Relaxed structures from a DFT study of N on O's site in amorphous In-Ga-Zn oxide (In:Ga:Zn = 10:1:1)

They can include metastable forms and reference structures, such as a clean host or a free molecule. Learned potentials proposed many of the starting structures, and made any amorphous part.

A periodic cell (Ga6In60NO104Zn6, charge -1), relaxed in HSE06:
177
Lattice="13.3438 0 0 0 13.3438 0 0 0 13.3438" pbc="T T T"
In 8.304 7.028 0.134
O 5.981 0.947 0.221
O 3.281 1.695 0.187
In 11.883 1.51 0.295
O 0.361 2.587 0.349
O 4.195 5.975 0.316
O 6.44 9.241 0.347
O 6.931 5.511 0.532
O 9.27 8.987 0.468
Ga 11.136 9.311 0.451
In 3.387 3.922 0.583
O 4.07 11.817 0.732
O 8.09 12.155 0.665
O 1.204 10.699 0.846
O 11.466 11.13 0.822
O 12.813 5.126 1.099
In 6.629 2.951 1.162
O 10.659 2.889 1.278
Ga 1.733 8.963 1.275
In 5.176 10.274 1.613
In 11.116 6.074 1.702
O 11.662 8.136 1.737
O 3.519 9.009 1.687
In 9.94 12.498 1.678
In 4.718 0.204 1.795
Zn 0.29 3.593 1.947
In 5.332 5.873 2.025
O 11.948 0.17 2.125
O 5.031 3.807 2.131
In 13.202 11.732 2.073
O 9.063 6.868 2.206
O 2.166 4.207 2.33
In 9.291 8.835 2.799
O 6.248 1.354 2.876
O 1.31 8.143 2.906
O 9.438 10.872 2.932
O 5.819 11.93 2.913
O 9.108 0.512 3.03
O 3.22 0.959 3.029
In 9.708 2.525 3.035
O 7.889 3.582 3.028
O 10.493 4.787 3.335
In 1.689 6.017 3.412
O 3.799 6.461 3.38
O 6.652 6.287 3.539
O 12.546 10.407 3.545
O 5.438 9.128 3.632
O 0.218 2.755 3.682
In 8.56 5.484 3.813
O 12.991 6.131 3.817
In 12.707 8.296 3.781
In 3.285 8.726 3.774
O 0.699 12.721 3.77
In 2.537 2.832 3.929
In 7.379 13.144 3.883
In 12.479 0.835 4.166
O 3.189 10.785 4.212
In 6.277 2.862 4.344
O 10.694 8.388 4.336
Zn 10.638 10.839 4.409
In 12.19 4.234 4.456
Ga 6.466 7.856 4.465
In 2.725 12.905 4.458
O 8.069 8.689 4.614
O 11 2.354 4.668
In 5.289 10.963 4.774
O 4.394 3.541 4.857
O 1.994 4.819 5.211
O 11.554 12.402 5.179
In 3.982 5.764 5.423
O 2.748 7.544 5.392
In 0.052 11.23 5.397
O 7.131 1.187 5.563
O 7.113 11.779 5.551
O 2.538 1.637 5.653
O 0.16 9.086 5.701
O 8.894 6.283 5.752
Ga 9.506 8.199 5.765
O 4.419 12.671 5.758
O 7.378 3.917 5.87
O 5.719 7.095 5.965
O 9.797 10.272 6.149
O 12.97 1.2 6.227
O 1.694 12.259 6.253
O 12.299 4.524 6.48
O 4.847 9.999 6.581
In 3.867 2.847 6.848
Zn 0.814 5.212 6.757
In 6.978 5.643 6.941
In 11.384 2.148 7.003
In 8.298 2.255 6.972
In 1.88 8.315 7.032
In 5.939 13.283 7.042
In 10.713 12.123 7.148
O 9.853 0.674 7.184
In 1.333 0.791 7.177
O 4.62 4.817 7.195
O 10.569 7.684 7.195
In 8 10.657 7.184
In 3.331 11.288 7.247
In 10.482 5.558 7.322
In 12.264 8.775 7.403
O 12.458 10.995 7.403
O 9.957 3.505 7.535
O 0.275 7.073 7.604
O 5.479 1.883 7.681
In 5.409 8.473 7.812
O 7.555 8.773 7.88
O 3.495 7.622 8.258
N 1.983 10.021 8.251
O 2.585 1.992 8.362
O 7.006 12.048 8.397
O 1.852 5.01 8.466
O 8.557 5.648 8.473
O 4.363 12.583 8.528
O 6.119 6.634 8.667
O 9.633 11.113 8.732
O 7.792 2.586 8.948
In 4.079 5.812 9.037
O 1.186 12.993 9.005
O 12.15 1.872 9.056
O 11.57 5.512 9.136
In 0.351 10.982 9.239
In 0.285 6.104 9.52
In 7.895 7.428 9.534
O 12.436 9.135 9.484
In 5.765 2.738 9.585
Ga 8.338 4.197 9.631
O 4.955 9.581 9.638
In 3.102 0.29 9.852
In 2.089 3.408 9.898
In 2.911 9.107 9.948
In 11.55 3.58 9.993
O 4.066 3.964 9.957
Zn 8.546 12.096 9.979
In 5.632 11.688 10.116
In 10.562 9.753 10.188
O 12.136 12.098 10.234
In 13.168 0.606 10.348
O 9.69 7.892 10.396
O 0.23 4.115 10.462
O 6.756 4.372 10.529
O 1.674 7.417 10.516
O 4.793 1.287 10.671
O 9.717 4.398 10.795
O 1.696 1.55 10.926
Zn 10.741 6.356 10.919
O 4.487 6.711 11.022
O 7.328 13.123 10.954
O 1.303 10.292 11.12
O 6.903 10.326 11.148
O 3.746 12.081 11.127
O 12.605 6.485 11.483
O 9.638 11.1 11.517
O 7.181 7.252 11.624
In 0.149 8.496 11.584
In 5.603 8.721 11.639
In 5.795 5.396 12.049
O 11.607 3.069 12.054
O 3.598 9.096 12.079
O 11.765 9.487 12.104
In 11.479 11.981 12.2
In 2.801 6.816 12.327
Ga 4.754 1.694 12.41
O 2.087 4.761 12.45
O 13.112 0.143 12.463
In 13.326 4.573 12.524
In 2.764 11.008 12.606
In 7.989 0.47 12.75
O 5.188 3.465 12.758
Zn 1.52 1.344 12.857
In 9.783 3.764 12.873
In 8.031 10.471 12.854
O 10.258 0.218 13.061
O 8.166 2.526 13.181
O 10.035 5.839 13.152
O 1.242 7.85 13.287
